Relaxed point defects in ScWN3 (R3c)

Each is one defect in a periodic cell, named by the atoms that it adds and removes. Nearby atoms may have rearranged, and its site needn't be the most stable one. Unless it was free, the lattice is the bulk crystal's, which may come from another functional.

N in place of one Sc atom (N49Sc15W16, charge +3, atomic moments summing to 0.7 μB), loosely relaxed in r2SCAN:
80
Lattice="-5.3179 -9.2109 0 -10.6358 0 0 -5.3179 -3.0703 -9.438" pbc="T T T"
Sc -10.698 -3.088 -9.401
N -6.044 -3.925 -8.854
W -13.356 -10.612 -8.828
W -15.998 -6.411 -8.825
W -10.613 -6.167 -8.681
W -18.726 -10.732 -8.642
N -6.784 -3.016 -8.163
N -15.67 -4.415 -8.127
N -14.884 -11.035 -7.85
N -17.977 -9.165 -7.854
N -12.68 -9.205 -7.857
N -14.858 -7.446 -7.854
N -6.965 -6.46 -7.878
N -12.29 -6.409 -7.851
N -10.037 -4.567 -7.868
N -9.557 -7.439 -7.844
N -12.232 -2.831 -7.849
N -9.598 -10.983 -7.693
Sc -10.628 -9.183 -7.082
Sc -8.029 -4.697 -7.068
Sc -13.241 -4.58 -7.105
Sc -15.948 -9.243 -7.044
W -7.928 -7.715 -6.318
W -13.281 -7.646 -6.309
W -10.616 -3.067 -6.335
W -5.308 -3.031 -6.311
N -6.374 -4.403 -5.567
N -16.505 -10.724 -5.462
N -11.296 -10.71 -5.515
N -14.325 -8.956 -5.481
N -9.006 -8.99 -5.486
N -16.912 -7.952 -5.466
N -11.598 -7.936 -5.483
N -13.882 -6.087 -5.514
N -8.559 -6.128 -5.506
N -11.701 -4.374 -5.527
N -14.306 -3.359 -5.504
N -8.943 -3.336 -5.524
Sc -18.59 -10.742 -4.78
Sc -10.596 -6.101 -4.781
Sc -13.319 -10.734 -4.738
Sc -15.92 -6.099 -4.733
W -10.669 -9.149 -3.998
W -7.927 -4.58 -3.995
W -15.937 -9.173 -3.926
W -13.245 -4.568 -3.944
N -6.857 -5.868 -3.157
N -9.6 -4.838 -3.175
N -7.351 -3.02 -3.155
N -4.234 -1.302 -3.158
N -12.248 -9.459 -3.125
N -6.952 -9.477 -3.117
N -15.334 -7.603 -3.117
N -10.025 -7.613 -3.123
N -12.197 -5.906 -3.127
N -4.264 -4.84 -3.134
N -12.632 -3.022 -3.11
N -9.523 -1.262 -3.1
Sc -7.918 -7.618 -2.472
Sc -10.561 -3.071 -2.47
Sc -13.302 -7.642 -2.361
Sc -5.309 -3.101 -2.397
W -10.629 -6.196 -1.682
W -2.846 -1.429 -1.704
W -5.328 -6.185 -1.606
W -7.979 -1.555 -1.613
N -8.652 -9.124 -0.836
N -11.614 -7.392 -0.766
N -6.452 -7.333 -0.822
N -14.261 -6.484 -0.753
N -8.949 -6.378 -0.764
N -11.267 -4.49 -0.847
N -5.845 -4.529 -0.773
N -9.065 -2.839 -0.78
N -3.663 -2.796 -0.763
N -6.323 -1.819 -0.784
N -13.684 -9.182 -0.695
N -11.676 -1.5 -0.506
Sc -7.881 -4.548 -0.058
Sc -2.707 -4.658 -0.043

N in place of one W atom (N49Sc16W15, charge +1), loosely relaxed in r2SCAN:
80
Lattice="-5.3179 -9.2109 0 -10.6358 0 0 -5.3179 -3.0703 -9.438" pbc="T T T"
Sc -13.251 -7.691 -9.417
Sc -5.303 -3.073 -9.231
W -18.592 -10.736 -8.735
W -15.911 -6.196 -8.691
W -10.636 -6.136 -8.671
W -13.303 -10.757 -8.647
N -9.584 -10.832 -7.99
N -17.924 -9.141 -7.874
N -7.004 -6.462 -7.947
N -15.305 -4.667 -7.934
N -12.257 -2.847 -7.87
N -7.001 -2.845 -7.897
N -14.984 -11.033 -7.824
N -12.702 -9.146 -7.802
N -14.878 -7.49 -7.831
N -9.576 -7.428 -7.845
N -12.311 -6.385 -7.842
N -10.078 -4.575 -7.832
Sc -7.971 -4.627 -7.337
Sc -10.648 -9.162 -7.219
Sc -13.332 -4.604 -7.182
Sc -15.872 -9.244 -7.086
W -7.856 -7.863 -6.458
W -13.271 -7.66 -6.311
W -10.628 -3.059 -6.316
N -11.238 -10.987 -5.611
N -9.061 -8.996 -5.566
N -8.339 -6.035 -5.598
N -3.998 -3.123 -5.624
N -4.999 -2.513 -5.638
N -16.532 -10.714 -5.465
N -14.328 -8.95 -5.451
N -16.942 -8.015 -5.47
N -11.591 -7.954 -5.496
N -13.926 -6.044 -5.529
N -7.113 -5.221 -5.523
N -11.81 -4.349 -5.506
N -9.039 -3.35 -5.434
Sc -10.493 -6.008 -4.84
Sc -5.33 -6.152 -4.689
Sc -8.047 -1.552 -4.701
Sc -18.516 -10.65 -4.623
W -10.578 -9.06 -3.955
W -13.228 -4.706 -3.97
W -15.909 -9.187 -3.939
W -7.939 -4.599 -3.843
N -12.251 -9.445 -3.206
N -9.719 -4.888 -3.183
N -4.37 -4.823 -3.241
N -12.713 -3.055 -3.185
N -7.266 -3.001 -3.194
N -9.545 -1.326 -3.152
N -4.258 -1.282 -3.209
N -6.965 -9.45 -3.121
N -15.354 -7.634 -3.11
N -9.958 -7.567 -3.134
N -12.237 -5.951 -3.141
N -6.923 -5.903 -2.986
Sc -10.659 -3.084 -2.394
Sc -13.275 -7.709 -2.349
Sc -7.913 -7.662 -2.278
Sc -5.242 -3.035 -2.337
W -10.583 -6.126 -1.597
W -5.297 -6.123 -1.572
W -7.975 -1.551 -1.596
W -2.628 -1.492 -1.59
N -13.892 -9.201 -0.774
N -8.591 -9.148 -0.761
N -11.649 -7.469 -0.83
N -14.217 -6.369 -0.846
N -8.961 -6.379 -0.752
N -11.239 -4.554 -0.835
N -9.008 -2.884 -0.808
N -3.704 -2.789 -0.757
N -11.635 -1.77 -0.783
N -6.314 -1.796 -0.777
N -6.325 -7.413 -0.709
N -5.874 -4.551 -0.737
Sc -13.275 -4.556 -0.077
Sc -10.655 -9.208 -0.004

N in place of one W atom (N49Sc16W15, charge +3), loosely relaxed in r2SCAN:
80
Lattice="-5.3179 -9.2109 0 -10.6358 0 0 -5.3179 -3.0703 -9.438" pbc="T T T"
Sc -8.009 -7.711 -9.375
Sc -13.266 -7.456 -9.417
Sc -10.763 -3.111 -9.35
W -13.447 -10.381 -8.866
N -7.862 -3.233 -8.906
W -18.636 -10.716 -8.678
W -16.004 -6.132 -8.702
W -10.597 -6.137 -8.595
N -9.655 -10.993 -8.017
N -15.493 -4.543 -7.982
N -14.939 -10.927 -7.893
N -14.888 -7.402 -7.867
N -18.013 -9.184 -7.802
N -12.645 -9.102 -7.815
N -9.625 -7.489 -7.772
N -7.032 -6.432 -7.831
N -12.296 -6.289 -7.793
N -9.94 -4.57 -7.8
N -12.225 -2.893 -7.847
Sc -15.95 -9.15 -7.061
Sc -13.53 -4.46 -7.085
Sc -10.59 -9.38 -7.022
Sc -7.8 -4.581 -7.027
W -13.238 -7.679 -6.321
W -7.963 -7.664 -6.31
W -10.637 -3.076 -6.314
N -16.528 -10.703 -5.493
N -9.048 -8.975 -5.461
N -14.334 -8.923 -5.495
N -16.964 -7.946 -5.463
N -13.893 -6.053 -5.466
N -8.465 -6.037 -5.478
N -11.738 -4.32 -5.47
N -8.918 -3.302 -5.524
N -5.321 -3.071 -5.455
N -5.892 -1.845 -5.481
N -11.633 -8.026 -5.446
N -6.097 -4.174 -5.448
N -3.982 -3.19 -5.428
Sc -18.615 -10.742 -4.829
Sc -10.576 -6.14 -4.804
Sc -13.274 -10.709 -4.744
Sc -5.332 -6.143 -4.737
W -13.324 -4.784 -4.017
W -7.991 -4.559 -3.958
W -15.976 -9.219 -3.94
W -10.554 -9.193 -3.899
N -9.628 -4.88 -3.176
N -12.661 -3.072 -3.226
N -12.25 -9.483 -3.14
N -6.999 -9.479 -3.113
N -15.368 -7.643 -3.124
N -9.966 -7.639 -3.115
N -12.193 -5.959 -3.141
N -6.879 -5.854 -3.142
N -4.275 -4.886 -3.08
N -7.375 -3.005 -3.12
N -9.565 -1.284 -3.143
N -4.216 -1.317 -3.069
Sc -7.892 -7.602 -2.454
Sc -13.33 -7.733 -2.386
Sc -10.551 -3.071 -2.436
Sc -5.347 -3.093 -2.336
W -2.566 -1.886 -1.819
W -10.724 -6.126 -1.636
W -5.305 -6.124 -1.564
W -7.925 -1.549 -1.623
N -11.599 -1.869 -0.882
N -13.832 -9.176 -0.798
N -11.64 -7.448 -0.757
N -14.248 -6.421 -0.794
N -8.919 -6.269 -0.829
N -11.278 -4.595 -0.795
N -3.714 -2.882 -0.762
N -9.059 -2.816 -0.826
N -6.373 -7.465 -0.743
N -5.884 -4.586 -0.71
N -6.302 -1.843 -0.745
N -8.341 -9.286 -0.631
Sc -15.831 -9.247 -0.122

N in place of one W atom (N49Sc16W15, charge -1), loosely relaxed in r2SCAN:
80
Lattice="-5.3179 -9.2109 0 -10.6358 0 0 -5.3179 -3.0703 -9.438" pbc="T T T"
Sc -13.266 -7.66 -9.432
Sc -10.641 -3.1 -9.434
Sc -5.314 -3.068 -9.276
W -18.574 -10.72 -8.712
W -13.325 -10.73 -8.717
W -15.946 -6.185 -8.716
W -10.636 -6.14 -8.642
N -9.568 -10.929 -7.974
N -15.321 -4.666 -7.976
N -7.023 -2.828 -7.974
N -14.991 -10.983 -7.872
N -17.964 -9.158 -7.872
N -12.663 -9.144 -7.871
N -14.904 -7.493 -7.867
N -7.022 -6.397 -7.873
N -12.226 -2.889 -7.867
N -9.64 -7.504 -7.837
N -12.317 -6.321 -7.835
N -9.953 -4.595 -7.836
Sc -10.646 -9.365 -7.071
Sc -15.952 -9.216 -7.086
Sc -13.44 -4.506 -7.059
Sc -7.836 -4.54 -7.069
W -13.287 -7.689 -6.346
W -7.959 -7.663 -6.349
W -10.651 -3.069 -6.349
N -16.558 -10.723 -5.5
N -14.34 -8.982 -5.508
N -9.028 -8.981 -5.517
N -11.632 -8.03 -5.504
N -16.953 -7.933 -5.503
N -13.897 -6.108 -5.502
N -8.494 -6.062 -5.496
N -11.772 -4.332 -5.499
N -8.976 -3.335 -5.511
N -6.095 -4.185 -5.437
N -3.967 -3.187 -5.446
N -5.318 -3.071 -5.435
N -5.895 -1.836 -5.439
Sc -10.631 -6.138 -4.78
Sc -8.001 -10.74 -4.745
Sc -15.944 -6.127 -4.74
Sc -7.971 -1.554 -4.746
W -15.952 -9.216 -3.973
W -10.61 -9.196 -3.972
W -13.291 -4.644 -3.969
W -8 -4.585 -3.968
N -12.282 -9.478 -3.171
N -6.987 -9.461 -3.161
N -15.335 -7.646 -3.166
N -10.009 -7.623 -3.18
N -12.235 -5.947 -3.175
N -6.921 -5.896 -3.168
N -9.665 -4.851 -3.181
N -12.707 -3.047 -3.175
N -9.589 -1.324 -3.163
N -4.264 -1.312 -3.15
N -4.322 -4.871 -3.139
N -7.368 -3.031 -3.144
Sc -13.304 -7.712 -2.372
Sc -7.953 -7.657 -2.377
Sc -10.669 -3.06 -2.38
Sc -5.312 -3.066 -2.341
W -10.636 -6.141 -1.625
W -5.296 -6.137 -1.615
W -7.986 -1.56 -1.613
W -2.665 -1.512 -1.617
N -13.902 -9.205 -0.804
N -8.62 -9.142 -0.825
N -11.657 -7.481 -0.822
N -6.353 -7.438 -0.803
N -14.245 -6.39 -0.826
N -8.961 -6.352 -0.833
N -11.289 -4.582 -0.827
N -5.901 -4.576 -0.769
N -9.046 -2.893 -0.828
N -3.722 -2.821 -0.782
N -11.654 -1.781 -0.802
N -6.327 -1.815 -0.777
Sc -2.691 -4.58 -0.003

N in place of one W atom (N49Sc16W15, charge -3), loosely relaxed in r2SCAN:
80
Lattice="-5.3179 -9.2109 0 -10.6358 0 0 -5.3179 -3.0703 -9.438" pbc="T T T"
Sc -15.975 -12.273 -9.435
Sc -5.31 -3.076 -9.212
W -18.582 -10.697 -8.714
W -13.322 -10.737 -8.675
W -15.939 -6.196 -8.724
W -10.573 -6.146 -8.674
N -9.601 -10.847 -8.002
N -15.267 -4.684 -7.974
N -15.006 -10.988 -7.864
N -17.942 -9.15 -7.885
N -14.909 -7.501 -7.877
N -9.599 -7.492 -7.865
N -12.307 -6.384 -7.897
N -7.01 -6.412 -7.911
N -12.254 -2.865 -7.875
N -7.039 -2.841 -7.92
N -12.708 -9.131 -7.841
N -10.007 -4.593 -7.831
Sc -13.282 -4.642 -7.228
Sc -10.695 -9.308 -7.056
Sc -15.943 -9.195 -7.057
Sc -7.836 -4.607 -7.041
W -7.991 -7.701 -6.345
W -13.279 -7.634 -6.338
W -10.634 -3.065 -6.331
N -4.901 -2.954 -5.986
N -13.942 -5.985 -5.575
N -16.535 -10.696 -5.494
N -9.006 -9.028 -5.51
N -14.342 -8.948 -5.465
N -16.958 -7.926 -5.5
N -11.673 -7.816 -5.506
N -8.641 -6.167 -5.544
N -11.787 -4.334 -5.516
N -9.027 -3.323 -5.471
N -3.881 -3.07 -5.474
N -11.337 -10.43 -5.41
N -6.568 -4.602 -5.394
Sc -10.562 -6.11 -4.708
Sc -5.332 -6.116 -4.734
Sc -7.927 -1.553 -4.718
Sc -18.484 -10.602 -4.632
W -10.684 -9.324 -3.99
W -15.861 -9.194 -3.96
W -13.238 -4.682 -3.972
W -7.826 -4.621 -3.993
N -10.017 -7.584 -3.184
N -9.707 -4.872 -3.187
N -4.33 -4.819 -3.219
N -12.667 -3.044 -3.185
N -4.25 -1.356 -3.159
N -12.311 -9.48 -3.071
N -6.957 -9.438 -3.141
N -15.323 -7.633 -3.115
N -12.301 -5.952 -3.122
N -6.916 -5.961 -3.06
N -7.327 -3.028 -3.124
N -9.573 -1.309 -3.125
Sc -8.018 -7.704 -2.393
Sc -10.604 -3.143 -2.404
Sc -13.276 -7.717 -2.306
Sc -5.298 -3.093 -2.335
W -10.553 -6.167 -1.673
W -5.325 -6.183 -1.598
W -7.969 -1.557 -1.582
W -2.623 -1.533 -1.6
N -11.25 -4.581 -0.853
N -13.933 -9.221 -0.764
N -8.609 -9.177 -0.804
N -11.662 -7.473 -0.825
N -14.242 -6.379 -0.835
N -8.946 -6.398 -0.793
N -5.904 -4.585 -0.787
N -9.014 -2.906 -0.815
N -3.703 -2.846 -0.769
N -11.628 -1.775 -0.792
N -6.305 -1.797 -0.757
N -6.346 -7.453 -0.741
Sc -13.26 -4.6 -0.035
Sc -7.935 -4.607 -0.002

N in place of one W atom (N49Sc16W15, charge +2, atomic moments summing to 0.7 μB), loosely relaxed in r2SCAN:
80
Lattice="-5.3179 -9.2109 0 -10.6358 0 0 -5.3179 -3.0703 -9.438" pbc="T T T"
Sc -8.008 -7.708 -9.387
Sc -13.259 -7.505 -9.422
Sc -10.698 -3.114 -9.392
W -13.472 -10.444 -8.824
N -7.634 -3.194 -8.833
W -18.637 -10.729 -8.686
W -15.984 -6.15 -8.707
W -10.608 -6.136 -8.607
N -9.657 -10.988 -8.01
N -15.448 -4.583 -7.977
N -14.973 -10.916 -7.864
N -14.884 -7.437 -7.875
N -12.224 -2.895 -7.867
N -18.018 -9.19 -7.818
N -12.638 -9.142 -7.811
N -9.63 -7.486 -7.782
N -7.024 -6.424 -7.839
N -12.307 -6.306 -7.802
N -9.953 -4.578 -7.809
Sc -15.968 -9.15 -7.057
Sc -7.812 -4.552 -7.055
Sc -13.497 -4.473 -7.085
Sc -10.591 -9.37 -7.028
W -13.251 -7.671 -6.321
W -7.967 -7.654 -6.319
W -10.646 -3.066 -6.327
N -16.543 -10.702 -5.491
N -9.043 -8.973 -5.469
N -14.335 -8.935 -5.501
N -11.634 -8.02 -5.456
N -16.966 -7.933 -5.473
N -13.887 -6.057 -5.465
N -8.477 -6.035 -5.493
N -11.748 -4.311 -5.475
N -6.096 -4.175 -5.463
N -8.934 -3.304 -5.529
N -5.318 -3.066 -5.455
N -5.895 -1.834 -5.477
N -3.973 -3.182 -5.427
Sc -18.614 -10.73 -4.797
Sc -10.588 -6.132 -4.797
Sc -13.274 -10.718 -4.74
Sc -5.325 -6.136 -4.74
W -15.962 -9.215 -3.952
W -13.319 -4.745 -4.007
W -7.989 -4.568 -3.965
W -10.564 -9.183 -3.908
N -6.891 -5.872 -3.152
N -9.632 -4.877 -3.177
N -12.681 -3.052 -3.194
N -9.565 -1.297 -3.152
N -12.256 -9.478 -3.141
N -6.982 -9.476 -3.124
N -15.351 -7.634 -3.149
N -9.964 -7.627 -3.13
N -12.201 -5.949 -3.145
N -4.287 -4.865 -3.1
N -7.373 -3.013 -3.132
N -4.22 -1.287 -3.049
Sc -13.335 -7.727 -2.38
Sc -7.884 -7.631 -2.415
Sc -10.574 -3.081 -2.435
Sc -5.346 -3.069 -2.336
W -2.569 -1.826 -1.775
W -10.708 -6.146 -1.635
W -5.301 -6.115 -1.583
W -7.955 -1.545 -1.618
N -11.593 -1.89 -0.875
N -13.891 -9.193 -0.801
N -11.653 -7.468 -0.776
N -6.364 -7.424 -0.781
N -14.24 -6.412 -0.806
N -8.927 -6.326 -0.818
N -11.279 -4.61 -0.802
N -9.047 -2.856 -0.833
N -3.706 -2.87 -0.757
N -6.312 -1.822 -0.758
N -5.884 -4.567 -0.731
N -8.362 -9.281 -0.541
Sc -10.61 -0.021 -0.037

N in place of one W atom (N49Sc16W15, charge +4, atomic moments summing to 0.7 μB), loosely relaxed in r2SCAN:
80
Lattice="-5.3179 -9.2109 0 -10.6358 0 0 -5.3179 -3.0703 -9.438" pbc="T T T"
Sc -8.008 -7.707 -9.372
Sc -13.267 -7.433 -9.417
Sc -10.766 -3.103 -9.346
W -13.421 -10.35 -8.878
N -7.92 -3.257 -8.948
W -18.627 -10.716 -8.666
W -16.005 -6.125 -8.692
W -10.591 -6.131 -8.599
N -9.652 -10.991 -8.017
N -15.487 -4.538 -7.982
N -14.908 -10.938 -7.896
N -14.889 -7.393 -7.858
N -18.012 -9.182 -7.791
N -12.643 -9.078 -7.812
N -9.62 -7.486 -7.779
N -7.038 -6.43 -7.82
N -12.291 -6.287 -7.792
N -9.944 -4.572 -7.789
N -12.214 -2.886 -7.827
Sc -10.575 -9.353 -7.05
Sc -15.941 -9.158 -7.068
Sc -13.506 -4.484 -7.11
Sc -7.829 -4.585 -7.031
W -13.233 -7.684 -6.318
W -7.955 -7.657 -6.312
W -10.638 -3.077 -6.307
N -16.517 -10.704 -5.488
N -9.065 -8.972 -5.463
N -14.334 -8.918 -5.489
N -16.97 -7.954 -5.454
N -13.89 -6.048 -5.465
N -8.472 -6.036 -5.475
N -11.736 -4.322 -5.463
N -6.091 -4.174 -5.475
N -8.907 -3.306 -5.517
N -5.315 -3.092 -5.479
N -5.875 -1.876 -5.516
N -11.63 -8.028 -5.438
N -3.99 -3.199 -5.432
Sc -18.616 -10.728 -4.839
Sc -10.581 -6.136 -4.819
Sc -13.285 -10.704 -4.727
Sc -5.333 -6.159 -4.728
W -13.327 -4.805 -4.017
W -8.014 -4.556 -3.953
W -15.978 -9.226 -3.938
W -10.541 -9.169 -3.892
N -6.88 -5.849 -3.155
N -9.636 -4.888 -3.164
N -12.657 -3.08 -3.229
N -12.245 -9.485 -3.145
N -7.004 -9.486 -3.118
N -15.376 -7.647 -3.12
N -9.959 -7.642 -3.08
N -12.194 -5.966 -3.136
N -4.279 -4.901 -3.074
N -7.377 -3.004 -3.118
N -9.56 -1.28 -3.136
N -4.211 -1.323 -3.085
Sc -7.864 -7.597 -2.479
Sc -13.334 -7.745 -2.386
Sc -10.543 -3.064 -2.421
Sc -5.346 -3.093 -2.338
W -2.564 -1.9 -1.844
W -10.74 -6.119 -1.628
W -5.3 -6.118 -1.561
W -7.915 -1.548 -1.62
N -11.608 -1.851 -0.88
N -13.808 -9.172 -0.792
N -14.264 -6.426 -0.78
N -8.925 -6.258 -0.807
N -11.276 -4.587 -0.786
N -3.715 -2.884 -0.77
N -9.064 -2.8 -0.817
N -6.394 -7.485 -0.747
N -11.644 -7.437 -0.74
N -5.887 -4.594 -0.705
N -6.3 -1.852 -0.736
N -8.405 -9.291 -0.643
Sc -15.81 -9.249 -0.134

N in place of one W atom (N49Sc16W15, charge -2, atomic moments summing to 0.7 μB), loosely relaxed in r2SCAN:
80
Lattice="-5.3179 -9.2109 0 -10.6358 0 0 -5.3179 -3.0703 -9.438" pbc="T T T"
Sc -10.664 -3.076 -9.432
Sc -5.319 -3.076 -9.191
W -18.594 -10.691 -8.692
W -13.325 -10.729 -8.671
W -15.929 -6.191 -8.731
W -10.59 -6.156 -8.68
N -9.602 -10.851 -7.969
N -15.264 -4.683 -7.971
N -15.008 -10.989 -7.862
N -17.944 -9.143 -7.865
N -14.903 -7.498 -7.88
N -9.598 -7.468 -7.852
N -12.315 -6.385 -7.898
N -7.006 -6.416 -7.928
N -12.259 -2.86 -7.867
N -7.042 -2.832 -7.907
N -12.707 -9.129 -7.835
N -10.035 -4.586 -7.845
Sc -13.288 -4.639 -7.222
Sc -10.685 -9.279 -7.057
Sc -15.927 -9.201 -7.065
Sc -7.908 -4.6 -7.131
W -7.938 -7.7 -6.349
W -13.277 -7.638 -6.339
W -10.642 -3.058 -6.332
N -4.998 -2.941 -5.879
N -13.933 -5.988 -5.571
N -16.535 -10.69 -5.486
N -8.99 -8.982 -5.502
N -14.34 -8.943 -5.466
N -16.94 -7.938 -5.484
N -11.664 -7.821 -5.508
N -8.573 -6.12 -5.539
N -6.612 -4.715 -5.478
N -11.793 -4.333 -5.509
N -9.025 -3.315 -5.501
N -11.308 -10.438 -5.414
N -3.944 -3.038 -5.437
Sc -7.933 -1.555 -4.756
Sc -15.919 -6.156 -4.715
Sc -10.551 -6.119 -4.734
Sc -18.492 -10.603 -4.639
W -10.689 -9.31 -3.984
W -15.863 -9.211 -3.953
W -13.226 -4.686 -3.974
W -7.878 -4.644 -3.95
N -10.017 -7.567 -3.188
N -9.68 -4.863 -3.205
N -4.332 -4.831 -3.229
N -7.276 -3.061 -3.199
N -12.678 -3.045 -3.184
N -4.251 -1.332 -3.152
N -12.317 -9.475 -3.078
N -6.948 -9.448 -3.135
N -15.322 -7.643 -3.107
N -12.277 -5.95 -3.123
N -6.923 -5.965 -3.051
N -9.547 -1.326 -3.14
Sc -8.023 -7.711 -2.381
Sc -10.614 -3.132 -2.398
Sc -13.283 -7.701 -2.309
Sc -5.269 -3.095 -2.331
W -10.571 -6.189 -1.659
W -5.326 -6.186 -1.589
W -7.974 -1.526 -1.595
W -2.62 -1.529 -1.597
N -11.246 -4.583 -0.866
N -8.608 -9.18 -0.794
N -11.664 -7.471 -0.811
N -14.242 -6.393 -0.824
N -8.95 -6.402 -0.794
N -5.896 -4.583 -0.782
N -9.007 -2.908 -0.845
N -3.696 -2.844 -0.766
N -11.622 -1.769 -0.79
N -6.306 -1.798 -0.785
N -13.925 -9.227 -0.746
N -6.346 -7.451 -0.731
Sc -13.254 -4.597 -0.038
Sc -7.941 -4.608 -0.007

Sc in place of one N atom (N47Sc17W16, charge +2), loosely relaxed in r2SCAN:
80
Lattice="-5.3179 -9.2109 0 -10.6358 0 0 -5.3179 -3.0703 -9.438" pbc="T T T"
Sc -15.985 -12.23 -9.393
Sc -13.218 -7.679 -9.416
W -13.293 -10.745 -9.187
W -18.656 -10.734 -8.652
W -15.95 -6.27 -8.716
W -10.571 -6.088 -8.676
N -12.622 -9.183 -7.95
N -6.87 -2.903 -7.973
N -14.951 -11.014 -7.882
N -15.308 -4.596 -7.852
N -9.64 -10.973 -7.787
N -18 -9.165 -7.849
N -14.854 -7.478 -7.811
N -9.488 -7.408 -7.84
N -12.211 -6.438 -7.803
N -6.94 -6.415 -7.815
N -9.985 -4.571 -7.809
N -12.233 -2.827 -7.817
Sc -10.578 -9.113 -7.213
Sc -15.982 -9.204 -7.112
Sc -13.179 -4.64 -7.086
Sc -7.945 -4.638 -7.115
Sc -13.22 -10.789 -6.723
W -5.198 -3.31 -6.535
W -13.262 -7.706 -6.353
W -7.984 -7.681 -6.318
W -10.634 -2.998 -6.342
N -16.555 -10.71 -5.467
N -14.24 -9.147 -5.525
N -9.051 -8.994 -5.507
N -11.581 -8.061 -5.512
N -16.908 -7.947 -5.491
N -13.825 -6.177 -5.456
N -8.548 -6.114 -5.469
N -11.64 -4.367 -5.499
N -6.365 -4.29 -5.483
N -14.261 -3.364 -5.513
N -8.864 -3.193 -5.48
Sc -8.037 -10.763 -4.778
Sc -10.651 -6.14 -4.786
Sc -5.317 -6.106 -4.742
Sc -8.157 -1.51 -4.2
W -16.026 -9.143 -3.973
W -10.638 -9.148 -3.963
W -13.268 -4.591 -3.977
W -7.997 -4.548 -3.967
N -4.293 -1.364 -3.254
N -7.008 -9.465 -3.15
N -15.324 -7.613 -3.185
N -6.872 -5.856 -3.178
N -9.649 -4.855 -3.181
N -10.048 -7.628 -3.122
N -12.204 -5.908 -3.117
N -4.288 -4.86 -3.129
N -12.678 -3.032 -3.145
N -12.246 -9.469 -3.036
N -7.424 -3.068 -2.955
N -9.69 -1.23 -2.943
Sc -7.96 -7.589 -2.549
Sc -10.649 -3.054 -2.354
Sc -5.31 -3.059 -2.373
Sc -13.3 -7.665 -2.345
W -10.675 -6.126 -1.653
W -2.676 -1.555 -1.663
W -5.281 -6.107 -1.648
W -7.955 -1.534 -1.431
N -8.635 -9.183 -0.854
N -6.347 -7.496 -0.902
N -8.94 -6.339 -0.869
N -11.65 -7.414 -0.767
N -14.257 -6.414 -0.773
N -3.747 -2.876 -0.818
N -11.699 -1.809 -0.786
N -13.866 -9.152 -0.679
N -5.875 -4.615 -0.749
N -11.213 -4.543 -0.716
N -9.028 -2.834 -0.664
N -6.292 -1.803 -0.657
Sc -10.665 -0.049 -0.072
Sc -13.3 -4.604 -0.022

Sc in place of one N atom (N47Sc17W16, charge +4), loosely relaxed in r2SCAN:
80
Lattice="-5.3179 -9.2109 0 -10.6358 0 0 -5.3179 -3.0703 -9.438" pbc="T T T"
Sc -15.974 -12.237 -9.387
Sc -13.216 -7.677 -9.427
W -13.286 -10.712 -9.204
W -15.956 -6.327 -8.731
W -10.585 -6.077 -8.676
W -18.656 -10.744 -8.616
N -14.903 -11.003 -7.885
N -12.635 -9.213 -7.937
N -15.233 -4.633 -7.898
N -6.799 -2.878 -7.925
N -18.007 -9.168 -7.844
N -14.851 -7.497 -7.811
N -9.446 -7.367 -7.847
N -12.19 -6.476 -7.786
N -6.911 -6.435 -7.8
N -10.001 -4.559 -7.803
N -12.199 -2.806 -7.778
N -9.639 -10.958 -7.728
Sc -10.573 -9.044 -7.322
Sc -16.001 -9.214 -7.102
Sc -13.139 -4.671 -7.074
Sc -7.956 -4.661 -7.142
Sc -13.26 -10.824 -6.686
W -5.186 -3.396 -6.65
W -13.27 -7.75 -6.345
W -8 -7.681 -6.311
W -10.655 -3.011 -6.314
N -14.277 -9.145 -5.524
N -9.08 -8.993 -5.524
N -11.568 -8.146 -5.517
N -16.909 -7.954 -5.478
N -13.8 -6.218 -5.457
N -8.545 -6.111 -5.471
N -11.64 -4.367 -5.471
N -6.351 -4.313 -5.53
N -14.261 -3.414 -5.537
N -8.863 -3.195 -5.492
N -16.549 -10.722 -5.423
Sc -10.645 -6.133 -4.782
Sc -2.753 -1.561 -4.798
Sc -15.942 -6.108 -4.743
Sc -8.264 -1.477 -4.18
W -16.08 -9.115 -3.966
W -13.279 -4.565 -3.975
W -7.977 -4.522 -3.98
W -10.642 -9.101 -3.941
N -4.325 -1.371 -3.292
N -15.335 -7.609 -3.168
N -6.86 -5.823 -3.183
N -9.622 -4.867 -3.188
N -12.273 -9.459 -3.057
N -7.043 -9.447 -3.131
N -10.037 -7.618 -3.108
N -12.198 -5.903 -3.115
N -4.286 -4.869 -3.103
N -12.699 -3.022 -3.137
N -7.419 -3.027 -2.987
N -9.721 -1.208 -2.896
Sc -7.948 -7.536 -2.583
Sc -10.644 -3.06 -2.368
Sc -5.315 -3.041 -2.373
Sc -13.305 -7.655 -2.342
W -10.695 -6.121 -1.656
W -5.259 -6.078 -1.646
W -2.67 -1.548 -1.648
W -7.952 -1.536 -1.424
N -6.36 -7.488 -0.917
N -8.937 -6.342 -0.863
N -8.635 -9.176 -0.832
N -11.641 -7.399 -0.752
N -3.74 -2.854 -0.818
N -11.704 -1.811 -0.756
N -13.837 -9.149 -0.651
N -14.285 -6.431 -0.73
N -5.862 -4.607 -0.722
N -11.225 -4.531 -0.737
N -9.022 -2.857 -0.692
N -6.282 -1.804 -0.66
Sc -15.968 -9.249 -0.172
Sc -2.673 -4.603 -0.03
